Relaxed structures: MnSb4Se7

In MnSb4Se7, one Se atom in 21 (next to 1 Mn and 3 Sb) was replaced by S, As or I. All runs used one cell of 36 atoms, in which the atoms and the lattice relaxed.

MnSb4Se7 (C2/m), spin-polarized, not the ground state, relaxed in HISS:
{"group": "C2/m", "cell": {"a": 13.39, "b": 4.003, "c": 12.927, "beta": 104.33}, "sites": [["Mn", "2a", 0, 0, 0], ["Sb", "4i", 0.1258, 0, 0.4398], ["Sb", "4i", 0.167, 0.5, 0.8516], ["Se", "2d", 0, 0.5, 0.5], ["Se", "4i", 0.029, 0, 0.8033], ["Se", "4i", 0.148, 0.5, 0.0443], ["Se", "4i", 0.2465, 0.5, 0.3723]]}

S substituting for Se (next to 1 Mn and 3 Sb) in MnSb4Se7 (C2/m), 1 in 21, spin-polarized, not the ground state, relaxed in PBEsol:
36
Lattice="-6.5729 -5.957 0.0269 -6.5729 5.957 0.0269 3.2508 0 -11.5946" pbc="T T T"
Mn -3.476 -1.986 -11.535
Mn -3.476 1.986 -11.535
Se -1.639 -3.975 -11.063
Se -1.629 0 -11.058
Se -1.639 3.975 -11.063
Sb 0.301 -1.974 -9.793
Sb -6.305 0 -9.752
Sb 0.301 1.974 -9.793
Se 2.166 0 -9.298
Se -4.441 -1.983 -9.191
Se -4.441 1.983 -9.191
Se -7.826 -1.987 -7.553
Se -7.826 1.987 -7.553
Se -1.189 0 -7.509
Sb -2.991 -1.981 -6.555
Sb -9.593 0 -6.557
Sb -2.991 1.981 -6.555
Se -4.635 -3.974 -5.395
Se -4.631 0 -5.399
Se -4.635 3.974 -5.395
Sb -6.662 -1.983 -5.038
Sb -0.068 0 -4.977
Sb -6.662 1.983 -5.038
Se -1.782 -2.002 -4.066
Se -8.357 0 -4.079
Se -1.782 2.002 -4.066
Se -5.725 -1.99 -2.29
Se -5.725 1.99 -2.29
S -12.209 0 -2.232
Sb -3.892 -4.005 -1.943
Sb -3.87 0 -1.941
Sb -3.892 4.005 -1.943
Se -8.474 -3.956 -0.631
Se -8.467 0 -0.602
Se -8.474 3.956 -0.631
Mn -0.131 0 -0.1

As substituting for Se (next to 1 Mn and 3 Sb) in MnSb4Se7 (C2/m), 1 in 21, spin-polarized, not the ground state, relaxed in PBEsol:
36
Lattice="-6.574 -5.9471 -0.0096 -6.574 5.9471 -0.0096 3.1856 0 -11.6232" pbc="T T T"
Mn -3.55 -1.975 -11.62
Mn -3.55 1.975 -11.62
Mn 3.013 0 -11.547
Se -1.704 -3.975 -11.159
Se -1.704 3.975 -11.159
Se -1.689 0 -11.105
Sb -6.348 0 -9.882
Sb 0.21 -2.001 -9.843
Sb 0.21 2.001 -9.843
Se -4.503 -1.976 -9.281
Se -4.503 1.976 -9.281
Se 2.066 0 -9.243
Se -7.822 -1.975 -7.616
Se -1.269 0 -7.579
Se -7.822 1.975 -7.616
Sb -2.992 -1.959 -6.624
Sb -9.601 0 -6.609
Sb -2.992 1.959 -6.624
Se -4.666 0 -5.478
Se -4.622 -3.963 -5.378
Se -4.622 3.963 -5.378
Sb -6.667 -1.984 -5.099
Sb -6.667 1.984 -5.099
Sb -0.085 0 -4.904
Se -1.826 -1.982 -4.12
Se -8.365 0 -4.145
Se -1.826 1.982 -4.12
Se -5.731 -1.957 -2.332
As -12.428 0 -2.271
Se -5.731 1.957 -2.332
Sb -3.986 -4.026 -2.09
Sb -3.986 4.026 -2.09
Sb -3.824 0 -1.933
Se -8.429 0 -0.68
Se -8.408 -4.022 -0.635
Se -8.408 4.022 -0.635

I substituting for Se (next to 1 Mn and 3 Sb) in MnSb4Se7 (C2/m), 1 in 21, spin-polarized, not the ground state, relaxed in PBEsol:
36
Lattice="-6.6035 -6.0451 -0.0158 -6.6035 6.0451 -0.0158 3.185 0 -11.6219" pbc="T T T"
Mn -9.628 0 -11.464
Se -1.498 -4.015 -10.979
Se -1.508 0 -10.965
Se -1.498 4.015 -10.979
Sb -6.13 0 -9.671
Sb -6.167 -4.017 -9.533
Sb -6.167 4.017 -9.533
Se -4.302 -2.028 -9.322
Se 2.283 0 -9.322
Se -4.302 2.028 -9.322
Se -1.744 0 -7.62
Se -8.234 -2.027 -7.52
Se -8.234 2.027 -7.52
Sb -3.379 -2.037 -6.577
Sb -9.909 0 -6.575
Sb -3.379 2.037 -6.577
Se -5.395 -4.057 -6.311
Se -5.395 4.057 -6.311
Se -5.367 0 -6.226
Sb -0.486 0 -5.249
Sb -6.982 -2.015 -5.085
Sb -6.982 2.015 -5.085
Se -2.151 -2.027 -4.083
Se -8.714 0 -4.109
Se -2.151 2.027 -4.083
I -12.205 0 -2.471
Se -5.409 -2.002 -2.36
Se -5.409 2.002 -2.36
Sb -3.636 0 -1.796
Sb -9.979 -2.246 -1.74
Sb -9.979 2.246 -1.74
Se -8.327 -3.996 -0.468
Se -8.273 0 -0.521
Se -8.327 3.996 -0.468
Mn -6.418 -1.983 -0.027
Mn -6.418 1.983 -0.027
